Relaxed surfaces of Hf4NbC4 (I4/m)

Miller indices refer to the conventional cell with roughly a = 7.3 Å, c = 4.6 Å. A slab's termination, or an adsorbate's site, needn't be the most stable one. Unless it was free, the lattice is the bulk crystal's, which may come from another functional.

A (001) slab (20 C, 20 Hf and 5 Nb atoms), relaxed in r2SCAN:
45
Lattice="7.2609 0 0 0 7.2609 0 0 0 24.2506" pbc="T T F"
C 5.118 0.71 7.464
C 0.71 2.143 7.464
C 6.551 5.118 7.464
C 2.143 6.551 7.464
Nb 0 0 7.641
Hf 2.831 1.358 7.578
Hf 5.902 2.831 7.578
Hf 1.358 4.43 7.578
Hf 4.43 5.902 7.578
Hf 5.024 0.783 9.837
C 2.916 1.469 9.793
Hf 0.783 2.237 9.837
C 5.792 2.916 9.793
Nb 3.63 3.63 9.765
C 1.469 4.345 9.793
Hf 6.478 5.024 9.837
C 4.345 5.792 9.793
Hf 2.237 6.478 9.837
Nb 0 0 12.125
C 5.105 0.703 12.125
Hf 2.853 1.396 12.125
C 0.703 2.156 12.125
Hf 5.865 2.853 12.125
Hf 1.396 4.408 12.125
C 6.558 5.105 12.125
Hf 4.408 5.865 12.125
C 2.156 6.558 12.125
Hf 5.024 0.783 14.413
Hf 0.783 2.237 14.413
Hf 6.478 5.024 14.413
Hf 2.237 6.478 14.413
C 2.916 1.469 14.457
C 5.792 2.916 14.457
Nb 3.63 3.63 14.485
C 1.469 4.345 14.457
C 4.345 5.792 14.457
Nb 0 0 16.61
Hf 2.831 1.358 16.673
Hf 5.902 2.831 16.673
Hf 1.358 4.43 16.673
Hf 4.43 5.902 16.673
C 5.118 0.71 16.786
C 0.71 2.143 16.786
C 6.551 5.118 16.786
C 2.143 6.551 16.786

A (310) slab (20 C, 20 Hf and 5 Nb atoms), relaxed in r2SCAN:
45
Lattice="4.6253 0 0 2.3126 11.4804 0 0 0 24.3533" pbc="T T F"
C 4.626 0.129 7.495
C 2.313 6.876 7.523
C 4.625 4.457 7.565
Hf 2.313 4.678 7.647
Hf 2.313 9.164 7.633
C 4.625 9.213 7.602
Hf 4.625 6.938 7.684
Hf 4.625 11.393 7.694
Nb 4.625 2.287 7.788
C 4.625 6.926 9.848
Hf 4.625 0.039 9.894
C 4.625 2.283 9.861
C 2.313 4.612 9.888
Hf 4.625 4.585 9.861
Hf 2.313 6.826 9.924
Nb 4.625 9.183 9.904
C 4.625 11.443 9.876
Hf 2.313 2.333 9.989
Hf 4.625 6.977 12.141
Hf 4.625 11.448 12.107
C 4.625 0.015 12.202
Hf 4.625 2.207 12.213
C 2.313 2.332 12.18
Nb 2.313 4.592 12.177
C 2.312 6.853 12.173
Hf 2.313 9.217 12.246
C 4.625 9.169 12.152
Nb 0 0.002 14.449
Hf 2.313 2.358 14.43
Hf 2.313 6.851 14.364
C 4.625 2.259 14.506
C 2.313 4.572 14.465
Hf 4.625 4.6 14.493
C 4.625 6.902 14.493
Hf 4.625 9.146 14.46
C 2.313 9.222 14.477
Nb 4.625 6.897 16.566
Hf 2.313 0.021 16.721
Hf 4.625 2.247 16.669
Hf 2.313 4.506 16.706
Hf 2.313 9.272 16.659
C 2.312 2.309 16.83
C 4.625 4.727 16.788
C 2.313 11.452 16.751
C 4.625 9.055 16.858
